Relaxed structures from a DFT study of these cases:
- Sn in place of one W atom in the top plane of the W(100) surface
- Sn in place of one W atom 1.5 Å below the W(100) surface
- Sn in place of one W atom 3.1 Å below the W(100) surface
- Sn in place of one W atom 4.6 Å below the W(100) surface

They can include metastable forms, forms that only their symmetry keeps from distorting, and reference structures, such as a clean host or a free molecule. Many lattices were held, and may come from another functional. Learned potentials proposed many of the starting structures, and made any amorphous part.

A slab (1 Sn and 55 W atoms), relaxed in rev-vdW-DF2 with the first 16 atoms held:
56
Lattice="8.9724 0 0 0 8.9724 0 0 0 23" pbc="T T F"
W 2.243 0 5.5
W 6.729 0 5.5
W 0 2.243 5.5
W 4.486 2.243 5.5
W 2.243 4.486 5.5
W 6.729 4.486 5.5
W 0 6.729 5.5
W 4.486 6.729 5.5
W 0 0 7.086
W 4.486 0 7.086
W 2.243 2.243 7.086
W 6.729 2.243 7.086
W 0 4.486 7.086
W 4.486 4.486 7.086
W 2.243 6.729 7.086
W 6.729 6.729 7.086
W 2.245 0 8.654
W 6.73 0.002 8.66
W 4.485 2.243 8.67
W 8.971 2.243 8.668
W 2.245 4.486 8.654
W 6.73 4.484 8.66
W 4.486 6.729 8.657
W 8.97 6.729 8.661
W 6.727 2.243 10.247
W 6.729 6.729 10.249
W 0.002 0.001 10.25
W 4.487 0.006 10.255
W 2.251 2.243 10.254
W 0.002 4.485 10.25
W 4.487 4.48 10.254
W 2.243 6.729 10.253
W 6.729 0.005 11.814
W 0 2.243 11.812
W 2.258 4.489 11.798
W 6.729 4.481 11.814
W 0.004 6.729 11.818
W 4.468 6.73 11.793
W 2.258 8.97 11.798
W 4.471 2.243 11.854
W 2.217 2.244 13.437
W 6.704 2.243 13.404
W 0.043 4.493 13.42
W 4.476 4.509 13.447
W 6.695 6.73 13.405
W 0.043 8.966 13.42
W 4.476 8.951 13.447
W 2.246 6.73 13.48
W 2.271 0.018 14.834
W 2.271 4.47 14.835
W 4.498 6.728 14.829
W 8.752 2.243 14.872
W 6.956 4.516 14.888
W 8.732 6.729 14.893
W 6.956 8.944 14.888
Sn 4.486 2.245 15.396

A slab (1 Sn and 55 W atoms), relaxed in rev-vdW-DF2 with the first 16 atoms held:
56
Lattice="8.9724 0 0 0 8.9724 0 0 0 23" pbc="T T F"
W 2.243 0 5.5
W 6.729 0 5.5
W 0 2.243 5.5
W 4.486 2.243 5.5
W 2.243 4.486 5.5
W 6.729 4.486 5.5
W 0 6.729 5.5
W 4.486 6.729 5.5
W 0 0 7.086
W 4.486 0 7.086
W 2.243 2.243 7.086
W 6.729 2.243 7.086
W 0 4.486 7.086
W 4.486 4.486 7.086
W 2.243 6.729 7.086
W 6.729 6.729 7.086
W 2.243 0.001 8.654
W 6.729 0.002 8.666
W 0.001 2.243 8.654
W 4.485 2.243 8.654
W 2.243 4.485 8.654
W 6.73 4.484 8.666
W 0.002 6.729 8.666
W 4.484 6.73 8.665
W 0.003 0.003 10.249
W 4.482 0.004 10.249
W 6.729 2.243 10.236
W 0.004 4.482 10.249
W 4.484 4.484 10.249
W 2.243 6.729 10.236
W 6.729 6.729 10.234
W 2.243 2.243 10.255
W 2.241 0.026 11.818
W 0.026 2.241 11.818
W 4.461 2.245 11.818
W 2.245 4.461 11.818
W 6.73 4.524 11.825
W 4.524 6.73 11.825
W 8.935 6.729 11.825
W 6.728 8.935 11.825
W 6.729 2.243 13.252
W 2.244 6.73 13.252
W 0.028 0.028 13.469
W 4.454 0.033 13.466
W 0.032 4.454 13.467
W 4.458 4.458 13.469
W 6.729 6.729 13.47
Sn 2.244 2.245 13.979
W 6.717 0.092 14.909
W 6.742 4.395 14.908
W 0.093 6.718 14.91
W 4.396 6.743 14.907
W 4.998 2.249 15.02
W 8.461 2.235 15.018
W 2.248 4.999 15.02
W 2.235 8.462 15.018

A slab (1 Sn and 55 W atoms), relaxed in rev-vdW-DF2 with the first 16 atoms held:
56
Lattice="8.9724 0 0 0 8.9724 0 0 0 23" pbc="T T F"
W 2.243 0 5.5
W 6.729 0 5.5
W 0 2.243 5.5
W 4.486 2.243 5.5
W 2.243 4.486 5.5
W 6.729 4.486 5.5
W 0 6.729 5.5
W 4.486 6.729 5.5
W 0 0 7.086
W 4.486 0 7.086
W 2.243 2.243 7.086
W 6.729 2.243 7.086
W 0 4.486 7.086
W 4.486 4.486 7.086
W 2.243 6.729 7.086
W 6.729 6.729 7.086
W 2.245 0 8.67
W 6.729 0 8.667
W 4.485 2.24 8.661
W 8.968 2.24 8.659
W 2.244 4.486 8.679
W 6.732 4.486 8.669
W 4.485 6.733 8.661
W 8.968 6.732 8.659
W 2.239 2.195 10.229
W 4.541 4.486 10.224
W 8.93 4.486 10.229
W 2.239 6.778 10.229
W 4.495 0 10.256
W 8.96 0 10.254
W 6.728 2.234 10.257
W 6.729 6.738 10.257
W 2.252 0 11.838
W 6.737 0 11.83
W 4.472 2.246 11.834
W 8.954 2.238 11.835
Sn 2.271 4.486 11.825
W 6.754 4.486 11.834
W 4.472 6.727 11.834
W 8.954 6.734 11.835
W 0.025 0 13.437
W 4.522 0 13.448
W 6.696 2.238 13.448
W 6.696 6.735 13.448
W 2.208 2.201 13.483
W 4.588 4.486 13.487
W 8.967 4.486 13.484
W 2.208 6.772 13.483
W 2.491 0 14.945
W 6.962 -0.001 14.923
W 4.28 2.225 14.914
W 8.723 2.204 14.925
W 2.491 4.487 14.895
W 6.955 4.487 14.942
W 4.281 6.748 14.914
W 8.723 6.768 14.925

A slab (1 Sn and 55 W atoms), relaxed in rev-vdW-DF2 with the first 16 atoms held:
56
Lattice="8.9724 0 0 0 8.9724 0 0 0 23" pbc="T T F"
W 2.243 0 5.5
W 6.729 0 5.5
W 0 2.243 5.5
W 4.486 2.243 5.5
W 2.243 4.486 5.5
W 6.729 4.486 5.5
W 0 6.729 5.5
W 4.486 6.729 5.5
W 0 0 7.086
W 4.486 0 7.086
W 2.243 2.243 7.086
W 6.729 2.243 7.086
W 0 4.486 7.086
W 4.486 4.486 7.086
W 2.243 6.729 7.086
W 6.729 6.729 7.086
W 2.246 0.048 8.636
W 2.246 4.438 8.636
W 4.531 6.729 8.637
W 8.921 6.729 8.637
W 6.732 0.009 8.671
W 4.494 2.243 8.669
W 8.961 2.243 8.672
W 6.732 4.477 8.671
W 2.244 2.243 10.267
W 6.729 2.243 10.262
W 0.009 4.491 10.261
W 4.487 4.488 10.263
Sn 2.233 6.729 10.268
W 6.721 6.729 10.263
W 0.009 8.967 10.261
W 4.487 8.971 10.263
W 6.747 0.009 11.844
W 4.483 2.243 11.847
W 8.95 2.243 11.841
W 6.747 4.477 11.844
W 2.264 0.06 11.883
W 2.264 4.426 11.883
W 4.513 6.729 11.887
W 8.897 6.729 11.881
W 6.7 2.243 13.448
W 2.206 6.729 13.417
W 0.039 0.008 13.455
W 4.54 0.007 13.457
W 2.194 2.243 13.467
W 0.039 4.478 13.455
W 4.54 4.479 13.457
W 6.695 6.729 13.451
W 4.237 2.243 14.928
W 8.731 2.243 14.922
W 2.506 4.517 14.939
W 6.979 4.505 14.924
W 4.189 6.729 14.944
W 8.729 6.729 14.937
W 2.506 8.942 14.939
W 6.98 8.955 14.925
